Relaxed structures: Cr(110) on TiAl-ended Ti3AlN(001) (antiperovskite structure)

The metal film is strained to fit the substrate, and the learned potential PET-MAD placed it. DFT then relaxed the substrate's upper half and the film's two nearest planes, with the rest of the film rigid.

The substrate's slab alone (6 Al, 6 N and 18 Ti atoms), relaxed in r2SCAN+rVV10:
30
Lattice="4.1047 4.1047 0 -8.2094 4.1047 0 0 0 25.4395" pbc="T T F"
N -2.052 2.053 5.5
N 2.053 2.053 5.5
N -2.052 6.157 5.5
Ti -4.104 2.052 5.82
Ti 0.001 2.052 5.82
Ti -6.157 4.105 5.819
Ti -2.052 4.105 5.819
Ti 2.052 4.105 5.819
Ti -4.104 6.157 5.82
Al 0 0 7.698
Ti -2.052 2.052 7.698
Ti 2.052 2.052 7.698
Al -4.105 4.105 7.698
Al 0 4.105 7.698
Ti -2.052 6.157 7.698
Ti -4.105 2.052 9.75
N -2.052 2.052 9.75
Ti 0 2.052 9.75
N 2.052 2.052 9.75
Ti -6.157 4.105 9.75
Ti -2.052 4.105 9.75
Ti 2.052 4.105 9.75
Ti -4.105 6.157 9.75
N -2.052 6.157 9.75
Al 0 -0.001 11.757
Ti -2.053 2.052 11.779
Ti 2.052 2.052 11.779
Al -4.104 4.104 11.757
Al 0 4.104 11.757
Ti -2.053 6.157 11.779

The strained film alone (32 Cr atoms), relaxed in r2SCAN+rVV10:
32
Lattice="4.1047 4.1047 0 -8.2094 4.1047 0 0 0 25.4395" pbc="T T F"
Cr 1.192 1.605 14.002
Cr -1.374 2.118 14.002
Cr -3.939 2.631 14.002
Cr 3.244 3.657 14.002
Cr 0.679 4.17 14.002
Cr -1.887 4.684 14.002
Cr -4.452 5.197 14.002
Cr -2.4 7.249 14.002
Cr 0.165 0.579 16.068
Cr 2.218 2.631 16.068
Cr -0.348 3.144 16.068
Cr -2.913 3.657 16.068
Cr -5.479 4.17 16.068
Cr 1.705 5.197 16.068
Cr -0.861 5.71 16.068
Cr -3.426 6.223 16.068
Cr 1.191 1.605 18.141
Cr -1.374 2.118 18.14
Cr -3.94 2.631 18.141
Cr 3.244 3.657 18.141
Cr 0.678 4.17 18.14
Cr -1.887 4.683 18.141
Cr -4.453 5.197 18.14
Cr -2.4 7.249 18.14
Cr 0.165 0.579 20.223
Cr 2.218 2.631 20.223
Cr -0.348 3.144 20.223
Cr -2.913 3.657 20.223
Cr -5.479 4.17 20.223
Cr 1.704 5.197 20.223
Cr -0.861 5.71 20.223
Cr -3.427 6.223 20.223
